Relaxed surfaces of YInSe2 (R-3m)

Miller indices refer to the conventional cell with roughly a = 4.1 Å, c = 22.5 Å. A slab's termination, or an adsorbate's site, needn't be the most stable one. Unless it was free, the lattice is the bulk crystal's, which may come from another functional.

A (0001) slab (4 In, 8 Se and 4 Y atoms), relaxed in r2SCAN+rVV10:
16
Lattice="4.0461 0 0 0 7.008 0 0 0 30.5091" pbc="T T F"
In 0 0.11 7.893
Se 2.023 5.87 9.704
Se 0 2.322 9.758
Y 2.023 1.184 11.376
Y 0 4.655 11.353
Se 2.023 3.533 12.994
Se 0 6.98 13.014
In 2.023 5.834 15.14
In 0 2.342 15.369
Se 2.023 1.196 17.495
Se 0 4.643 17.515
Y 0 6.992 19.133
Y 2.023 3.521 19.156
Se 0 2.306 20.805
Se 2.023 5.854 20.751
In 2.023 1.058 22.616

A (0001) slab (6 In, 12 Se and 6 Y atoms), relaxed in r2SCAN+rVV10 with the first 10 atoms held:
24
Lattice="4.0461 0 0 0 7.008 0 0 0 38.1137" pbc="T T F"
In 0 2.336 15.255
In 2.023 5.84 15.255
Se 2.023 1.168 17.443
Se 0 4.672 17.443
Y 0 0 19.057
Y 2.023 3.504 19.057
Se 0 2.336 20.67
Se 2.023 5.84 20.67
In 2.023 1.168 22.859
In 0 4.672 22.859
In 0 0.116 7.904
Se 2.023 5.862 9.714
Se 0 2.324 9.77
Y 2.023 1.176 11.388
Y 0 4.658 11.364
Se 2.023 3.528 13.009
Se 0 6.981 13.023
Se 0 0.027 25.091
Se 2.023 3.48 25.104
Y 2.023 5.832 26.726
Y 0 2.35 26.75
Se 0 4.684 28.344
Se 2.023 1.146 28.4
In 0 6.892 30.209
